Relaxed point defects in Ni9GaB8 (Cmcm)

Each is one defect in a periodic cell, named by the atoms that it adds and removes. Nearby atoms may have rearranged, and its site needn't be the most stable one. Unless it was free, the lattice is the bulk crystal's, which may come from another functional.

One interstitial B atom (B49Ga6Ni54), relaxed in r2SCAN with the lattice free:
109
Lattice="0 8.0909 -0.0183 0 -0.0241 10.7168 10.6288 -12.1363 0.0274" pbc="T T T"
B 1.507 -1.372 0.542
B 5.577 -1.37 0.533
B 2.04 2.674 0.533
B 8.6 -9.461 0.551
B 5.045 -5.415 0.558
B 9.131 -5.415 0.558
Ni 7.088 -5.732 0.866
Ni 3.542 -1.69 0.863
Ni 0.005 2.355 0.854
Ni 9.284 -7.511 1.228
Ni 5.727 -3.467 1.214
Ni 8.449 -3.467 1.214
B 7.088 -1.778 1.241
Ni 2.194 0.575 1.21
Ni 4.892 0.58 1.21
Ni 1.353 4.62 1.201
B 0.004 6.31 1.247
B 3.543 2.264 1.256
Ga 7.088 -7.372 2.632
B 7.088 -4.55 2.614
B 7.088 -2.814 2.64
Ni 5.519 -1.359 2.646
Ga 0.038 0.732 2.647
Ni 8.657 -9.45 2.665
Ni 5.096 -5.402 2.687
Ni 9.08 -5.402 2.687
Ga 3.509 -3.314 2.656
Ni 1.554 -1.364 2.671
B 3.54 -0.518 2.666
B 3.542 1.211 2.663
Ni 1.993 2.682 2.662
B 0.007 3.528 2.657
B 0.005 5.256 2.654
B 7.088 -1.696 4.026
Ni 9.28 -7.522 4.127
Ni 5.739 -3.44 4.111
Ni 8.438 -3.44 4.111
Ni 2.195 0.569 4.121
Ni 4.896 0.569 4.109
B 3.534 2.257 4.072
Ni 1.352 4.615 4.112
B 0.013 6.302 4.062
Ni 7.088 -5.782 4.485
Ni 3.541 -1.699 4.468
Ni 0.006 2.346 4.459
B 8.605 -9.436 4.799
B 5.021 -5.484 4.831
B 9.155 -5.484 4.831
B 1.51 -1.379 4.805
B 5.571 -1.345 4.78
B 2.037 2.666 4.796
Ni 10.623 -12.142 5.376
Ni 7.088 -8.097 5.367
Ni 3.553 -4.051 5.358
B 7.088 -4.051 5.358
B 8.605 -6.758 5.935
B 5.021 -2.619 5.885
B 9.155 -2.619 5.885
B 5.571 1.333 5.917
B 1.51 1.367 5.892
B 2.037 5.413 5.883
Ni 7.088 -2.321 6.23
Ni 3.541 1.688 6.23
Ni 0.006 5.733 6.22
Ni 9.28 -8.672 6.607
Ni 5.739 -4.663 6.605
Ni 8.438 -4.663 6.605
B 3.534 -2.269 6.626
Ni 2.195 -0.581 6.576
Ni 4.896 -0.581 6.588
B 0.013 1.777 6.616
Ni 1.352 3.464 6.567
B 7.088 -6.407 6.69
Ni 5.096 -2.701 8.029
Ni 9.08 -2.701 8.029
B 3.542 -1.223 8.034
B 3.54 0.506 8.031
Ni 1.554 1.352 8.026
B 0.005 2.823 8.025
Ga 3.509 3.302 8.041
B 0.007 4.551 8.022
Ni 1.993 5.397 8.017
Ga 0.038 7.347 8.032
Ni 8.657 -6.744 8.069
B 7.088 -5.289 8.076
B 7.088 -3.553 8.101
Ga 7.088 -0.731 8.083
Ni 5.519 1.347 8.051
B 3.543 -2.276 9.441
B 0.004 1.769 9.432
Ni 9.284 -8.683 9.506
B 7.088 -6.325 9.475
Ni 5.727 -4.636 9.501
Ni 8.449 -4.636 9.501
Ni 2.194 -0.587 9.487
Ni 4.892 -0.592 9.488
Ni 1.353 3.459 9.478
Ni 7.088 -2.371 9.85
Ni 3.542 1.678 9.834
Ni 0.005 5.723 9.825
B 2.04 5.405 10.146
B 8.6 -6.732 10.183
B 5.045 -2.687 10.157
B 9.131 -2.687 10.157
B 1.507 1.36 10.155
B 5.577 1.358 10.165
Ni 7.088 -8.109 10.725
Ni 3.541 -4.063 10.716
Ni 0.006 -0.018 10.707
